Relaxed structures: amorphous As41Te59

A learned potential made each cell by melting and quenching, and set its density. DFT then relaxed only the atoms.

A cell of the glass (As32Te46), relaxed in r2SCAN-D3:
78
Lattice="13.6192 0 0 0 13.6192 0 0 0 13.6192" pbc="T T T"
As 3.692 0.377 0.329
As 6.462 4.397 0.283
Te 3.843 3.871 0.632
Te 12.72 5.142 0.626
As 5.91 9.887 0.699
As 8.583 0.79 0.782
Te 8.728 9.158 1.197
Te 11.692 8.667 1.613
Te 4.756 7.945 1.892
Te 1.093 8.385 1.935
As 0.972 11.033 2.092
As 0.515 0.457 2.331
Te 0.606 3.106 2.287
Te 11.533 13.373 2.271
As 3.403 11.271 2.502
Te 6.125 0.1 2.607
As 3.482 0.109 2.806
Te 9.888 3.57 3.043
Te 4.357 4.456 3.768
Te 7.993 6.74 3.89
Te 11.621 5.499 4.225
As 6.669 3.267 4.284
Te 10.668 1.324 4.382
Te 11.864 10.317 4.473
Te 6.058 8.569 4.573
As 13.404 3.62 4.772
Te 7.08 13.153 5.098
As 1.386 5.408 5.533
Te 1.93 9.143 5.521
Te 0.313 12.979 5.454
As 7.165 5.14 5.813
Te 12.948 8.119 5.863
Te 2.073 1.472 6.03
Te 4.097 11.772 6.015
As 5.892 1.705 6.078
As 3.369 4.129 6.173
Te 10.015 11.077 6.51
As 9.135 3.982 6.709
As 1.739 11.235 7.005
Te 9.865 7.932 7.487
Te 7.139 8.513 7.473
As 0.331 5.005 7.72
Te 4.261 6.068 7.753
As 12.055 12.017 7.857
As 0.617 2.502 8.018
Te 7.321 2.608 8.062
Te 10.832 0.694 8.252
As 9.885 5.49 8.552
Te 5.89 11.333 8.577
As 2.158 5.789 9.262
Te 3.112 9.986 9.442
As 8.51 11.126 9.392
Te 0.839 8.182 9.511
Te 2.577 2.594 9.764
As 12.685 0.852 10.135
Te 7.833 5.969 10.118
Te 2.432 13.409 10.135
Te 12.065 10.638 10.188
Te 5.341 13.614 10.213
Te 12.185 3.4 10.543
Te 8.446 13.438 10.614
Te 4.291 7.864 11.01
As 9.725 9.797 11.154
As 9.06 2.841 11.688
Te 5.003 4.59 11.744
Te 6.648 8.698 12.088
Te 0.678 4.012 12.21
Te 11.632 13.396 12.293
Te 9.215 5.364 12.426
Te 12.177 7.557 12.619
Te 1.298 8.13 12.59
As 7.003 2.148 12.967
As 7.753 12.518 12.996
As 9.761 11.091 13.293
As 1.17 11.489 13.276
As 10.58 1.926 13.434
As 1.203 0.376 13.513
As 3.684 11.475 13.617

A cell of the glass (As32Te46), relaxed in r2SCAN-D3:
78
Lattice="13.6192 0 0 0 13.6192 0 0 0 13.6192" pbc="T T T"
As 3.365 10.832 0.098
Te 7.564 11.454 0.178
As 4.3 4.792 0.256
Te 1.882 1.679 0.503
As 6.43 5.943 0.821
As 5.464 8.215 0.841
As 13.388 9.751 0.769
Te 12.128 13.397 0.946
Te 4.01 13.207 1.012
As 11.307 10.972 1.421
Te 3.176 7.534 1.938
Te 9.698 6.66 1.983
Te 4.883 3.252 2.332
As 11.361 3.057 2.503
As 8.9 3.037 2.992
Te 8.665 0.448 3.095
Te 0.881 9.979 3.137
As 6.451 5.228 3.188
As 13.454 13.443 3.279
Te 13.439 6.522 3.403
Te 1.376 4.317 3.527
As 11.142 5.242 3.675
As 8.669 10.547 3.808
Te 5.98 10.768 3.814
As 12.258 11.302 3.776
Te 4.77 6.897 4.304
Te 9.143 8.067 4.479
As 6.568 0.919 4.568
Te 12.088 1.626 4.655
Te 3.14 1.011 5.117
Te 9.243 3.8 5.545
Te 3.12 10.248 5.718
As 6.28 12.41 5.836
Te 4.232 3.532 6.059
As 1.531 4.333 6.157
Te 8.781 11.659 6.219
As 2.009 6.76 6.513
Te 12.327 8.786 6.485
Te 7.59 1.902 6.767
Te 6.305 6.024 6.821
Te 0.556 10.798 6.821
Te 1.076 0.88 6.873
As 6.693 8.587 7.003
Te 12.363 5.045 7.055
As 0.045 7.117 8.024
Te 4.568 9.834 8.082
Te 11.239 1.616 8.382
As 2.37 12.91 8.631
As 3.683 3.424 8.732
Te 3.43 6.294 8.687
Te 4.623 0.588 8.969
As 13.109 3.294 8.95
Te 8.205 8.235 9.151
Te 9.504 3.685 9.595
Te 10.419 11.289 9.642
Te 7.804 12.272 9.614
Te 5.951 4.154 9.859
As 11.75 4.739 10.448
Te 0.808 0.137 10.575
Te 1.604 5.412 10.95
As 1.153 9.443 10.977
As 6.854 9.479 11.086
Te 4.018 11.363 11.209
Te 12.2 8.866 11.321
Te 8.706 5.981 11.464
As 2.626 1.753 11.608
Te 10.736 13.22 11.653
As 4.63 0.246 11.853
Te 4.934 7.717 11.903
As 8.141 13.341 12.084
As 11.764 3.149 12.319
Te 5.734 3.068 12.412
As 1.73 7.552 12.524
As 1.069 11.155 12.796
Te 8.714 9 12.863
As 12.977 7.474 13.439
Te 9.652 4.264 13.497
Te 0.242 4.12 13.589

A cell of the glass (As32Te46), relaxed in r2SCAN-D3:
78
Lattice="13.6192 0 0 0 13.6192 0 0 0 13.6192" pbc="T T T"
As 5.806 7.342 0.116
Te 4.199 0.889 0.278
As 6.451 3.767 0.306
As 13.017 8.441 0.278
Te 5.097 11.892 0.552
Te 8.798 10.061 0.694
Te 13.468 1.666 0.975
As 9.935 4.09 1.044
Te 2.988 8.655 1.199
As 0.773 10.086 1.531
As 11.885 11.743 1.471
As 9.529 12.449 1.577
As 6.343 5.691 1.839
As 2.574 3.601 1.852
Te 8.144 2.387 1.965
Te 0.045 4.129 2.566
Te 9.255 6.149 2.616
Te 12.408 0.232 3.117
Te 11.744 7.581 3.24
As 8.882 9.169 3.21
As 2.66 1.515 3.263
Te 4.094 5.214 3.264
Te 6.246 9.472 3.365
Te 5.649 12.973 3.669
Te 9.967 11.46 4.023
As 4.93 1.863 4.176
Te 10.675 2.92 4.379
Te 3.055 8.824 4.716
Te 0.243 6.067 4.929
As 1.011 2.362 4.995
Te 1.698 12.427 4.956
Te 13.269 10.311 5.708
Te 8.884 0.514 5.793
Te 10.853 8.572 5.809
As 5.425 8.929 5.838
Te 2.331 4.392 6.012
As 5.608 6.461 5.965
As 5.048 12.426 6.203
As 8.22 3.04 6.359
As 12.121 2.851 6.485
Te 8.145 6.298 6.541
As 4.43 1.234 6.558
As 12.244 0.333 6.654
As 1.362 8.523 6.748
As 1.14 0.543 6.767
Te 7.445 12.096 7.116
Te 12.264 6.456 7.871
Te 6.124 2.634 7.955
Te 4.214 6.637 8.181
Te 9.976 3.395 8.375
Te 8.424 8.351 8.391
Te 2.806 9.849 8.586
Te 10.73 11.214 8.58
Te 0.528 4.533 8.809
As 11.797 13.599 9.078
As 9.5 0.902 9.152
Te 0.907 11.54 9.574
Te 3.077 2.826 9.893
Te 6.411 6.981 10.107
Te 4.065 0.13 10.237
Te 10.808 6.894 10.399
As 7.343 12.31 10.619
As 12.597 3.504 10.658
Te 9.415 10.704 10.969
Te 2.299 8.056 11.165
Te 0.935 2.009 11.522
Te 5.197 11.001 11.489
As 0.3 9.739 11.606
Te 9.7 1.31 11.801
As 5.7 1.522 11.849
Te 4.628 5.61 12.177
Te 12.337 5.561 12.337
As 8.478 4.464 12.645
Te 8.26 7.09 12.57
As 7.573 0.039 12.677
Te 12.634 12.588 12.714
As 1.369 11.366 13.08
As 1.339 6.99 13.5

A cell of the glass (As32Te46), relaxed in r2SCAN-D3:
78
Lattice="13.6192 0 0 0 13.6192 0 0 0 13.6192" pbc="T T T"
As 11.938 2.6 0.03
As 8.215 1.568 0.406
Te 0.444 5.427 0.447
As 11.4 12.089 0.424
As 6.997 3.693 0.626
As 0.285 1.243 0.794
As 12.053 8.685 0.779
Te 5.958 9.132 0.881
As 2.425 4.065 1.506
As 13.178 10.784 1.566
Te 10.238 2.005 1.981
Te 3.509 8.832 2.304
Te 9.689 11.653 2.352
Te 6.661 0.278 2.593
Te 10.277 8.938 2.673
As 5.084 2.391 2.838
As 0.832 2.671 2.8
Te 11.464 5.146 2.958
Te 3.11 11.504 2.992
Te 7.401 7.16 3.106
Te 0.078 6.951 3.431
Te 2.832 1.121 3.667
Te 5.083 5.987 4.11
Te 6.793 9.872 4.207
Te 5.185 12.461 4.811
Te 12.69 0.415 4.915
Te 9.561 5.254 4.913
Te 5.875 3.474 5.131
Te 13.171 10.788 5.337
Te 9.049 1.424 5.468
Te 2.056 4.527 5.776
As 10.507 12.796 5.799
Te 13.367 8.011 5.946
As 12.488 3.732 6.343
Te 9.687 8.822 6.308
Te 3.864 8.586 6.409
As 7.5 10.212 6.73
Te 6.814 0.691 6.874
As 2.235 2.135 6.899
As 10.05 3.521 6.893
As 13.401 1.588 7.228
As 7.091 6.458 7.207
Te 2.528 12.489 7.584
As 6.014 8.568 7.916
As 12.911 11.32 7.92
As 12.599 5.339 8.243
As 1.491 5.586 8.156
As 11.158 13.17 8.15
Te 5.238 4.956 8.334
Te 2.326 9.781 8.344
Te 11.2 9.326 8.613
Te 8.888 6.631 9.145
Te 2.31 3.293 9.301
As 5.505 12.207 9.43
Te 9.518 11.565 9.517
Te 3.39 0.055 9.994
Te 10.319 2.69 10.161
As 12.529 4.074 10.385
As 5.522 6.402 10.548
As 7.537 4.977 10.692
Te 0.242 7.667 10.764
Te 7.422 13.478 10.766
Te 13.475 0.612 10.891
Te 0.153 11.473 11.043
Te 5.018 10.217 11.067
Te 11.626 6.285 11.629
As 11.078 0.934 11.998
As 5.662 3.066 12.238
Te 4.126 5.175 12.4
Te 8.469 9.59 12.386
As 11.067 10.095 12.574
As 7.755 12.073 13.034
As 1.89 2.682 13.109
Te 8.49 5.59 13.076
Te 4.078 1.132 13.161
Te 1.598 7.926 13.305
As 5.355 11.487 13.324
Te 1.513 11.241 13.459

A cell of the glass (As32Te46), relaxed in r2SCAN-D3:
78
Lattice="13.6192 0 0 0 13.6192 0 0 0 13.6192" pbc="T T T"
As 10.605 7.075 0.035
Te 8.767 5.178 0.146
Te 7.381 12.008 0.117
Te 5.405 2.603 0.547
As 2.427 10.929 0.717
Te 4.056 0.168 0.825
As 9.321 9.067 0.891
Te 2.924 8.319 1.03
As 7.167 7.912 1.495
As 0.06 10.797 1.494
As 9.616 12.297 1.603
As 13.162 13.213 1.7
As 8.847 0.959 2.178
Te 13.507 4.209 2.169
As 6.122 9.96 2.488
As 13.173 7.646 2.604
Te 2.45 3.697 2.987
Te 10.177 5.441 3.315
As 11.638 12.741 3.609
Te 1.858 8.339 3.743
Te 11.486 9.391 3.656
Te 6.901 0.013 3.795
Te 6.393 2.92 3.783
Te 5.603 6.064 3.777
Te 10.757 1.591 3.891
Te 2.088 1.157 4.031
Te 8.097 10.868 3.988
As 12.655 5.78 4.135
As 9.384 7.855 4.208
Te 5.188 8.704 4.681
Te 4.256 11.816 5.043
Te 0.169 12.14 5.149
Te 3.98 5.211 5.884
Te 13.036 3.316 6.346
As 1.82 2.259 6.413
As 6.892 2.988 6.411
As 2.351 10.812 6.548
As 8.067 0.781 6.551
As 9.227 3.894 6.564
Te 10.481 7.64 6.627
As 12.413 10.408 6.641
Te 0.805 7.02 6.805
Te 10.388 12.098 6.759
As 4.437 0.098 6.882
Te 8.408 6.125 7.621
As 7.023 11.053 7.713
Te 4.823 6.652 8.057
Te 0.938 0.465 8.2
As 6.494 13.386 8.177
Te 2.643 8.555 8.298
As 2.956 12.376 8.379
Te 9.087 2.262 8.723
As 12.644 6.639 8.701
As 9.291 10.815 8.755
Te 13.311 10.873 9.164
Te 13.149 3.665 9.29
As 2.029 4.678 9.326
Te 3.444 2.431 9.514
Te 5.541 10.035 9.662
As 11.113 0.886 9.813
Te 5.708 3.907 10.17
Te 13.518 8.256 10.516
Te 9.507 12.593 10.704
Te 10.076 7.349 11.06
Te 4.834 12.007 11.621
Te 0.715 13.144 11.642
As 7.681 6.342 11.651
Te 1.856 5.593 11.779
Te 3.96 7.535 11.831
Te 6.865 2.096 11.892
Te 10.512 2.479 11.881
As 2.351 11.047 11.851
Te 13.076 3.437 12.313
As 8.417 9.999 12.359
As 6.553 8.325 12.755
Te 12.074 10.468 13.011
Te 1.818 1.518 13.254
As 11.403 12.988 13.528

A cell of the glass (As32Te46), relaxed in r2SCAN-D3:
78
Lattice="13.6192 0 0 0 13.6192 0 0 0 13.6192" pbc="T T T"
As 0.252 3.578 0.275
Te 4.306 2.831 0.366
As 13.117 13.614 0.737
Te 9.219 6.924 0.824
Te 6.506 6.806 1.009
As 11.606 11.71 1.128
As 11.699 4.216 1.285
As 10.638 1.964 1.512
As 3.396 12.455 1.764
Te 8.307 3.072 2.114
Te 6.974 10.578 2.181
Te 4.815 0.965 2.336
As 1.307 0.026 2.429
Te 8.023 13.165 2.63
Te 1.298 3.385 2.709
Te 3.603 6.985 2.732
Te 12.346 8.721 2.816
As 9.408 9.768 3.019
As 1.146 5.986 3.226
As 10.3 12.069 3.332
Te 1.215 9.579 3.845
Te 11.226 1.98 4.504
Te 7.031 6.612 4.489
Te 0.597 12.199 4.49
As 9.13 3.464 4.599
Te 11.089 7.049 4.639
As 5.229 4.026 4.658
Te 4.875 10.458 4.705
As 4.427 6.293 5.137
As 9.34 8.922 5.403
Te 5.209 0.214 5.593
Te 1.468 5.272 5.726
Te 3.395 2.376 5.808
As 9.489 12.369 6.223
Te 7.734 1.933 6.36
As 11.004 10.414 6.455
Te 7.033 11.198 6.584
As 7.736 5.784 6.938
Te 12.453 0.372 7.017
As 6.113 3.913 6.993
Te 11.416 4.171 7.118
Te 0.878 7.716 7.078
Te 3.497 10.465 7.133
As 3.208 13.085 7.428
As 6.386 7.352 8.324
As 10.852 1.975 8.535
As 9.959 9.847 8.664
Te 1.04 2.756 8.947
Te 8.902 12.273 8.85
Te 0.714 13.131 8.939
Te 11.167 6.091 9.096
Te 0.417 10.146 9.108
As 4.896 5.677 9.428
Te 0.327 6.453 9.46
Te 4.719 13.171 9.618
Te 8.008 3.525 9.739
As 4.738 2.166 10.062
As 8.047 7.146 10.182
As 11.728 10.649 10.212
As 3.278 7.267 10.36
Te 4.208 9.797 10.459
Te 12.387 2.298 10.659
As 6.667 5.286 11.158
Te 2.466 2.523 11.373
Te 7.429 9.319 11.524
Te 11.646 8.462 11.71
As 6.151 2.038 12.158
Te 0.423 12.238 12.304
Te 9.86 1.663 12.525
Te 10.419 4.984 12.711
Te 6.241 13.073 12.698
Te 3.403 6.526 12.877
Te 9.866 12.376 12.901
As 3.589 12.685 12.871
As 9.57 9.302 13.034
As 3.922 10.203 13.062
Te 1.318 9.826 13.314
Te 0.66 6.173 13.4
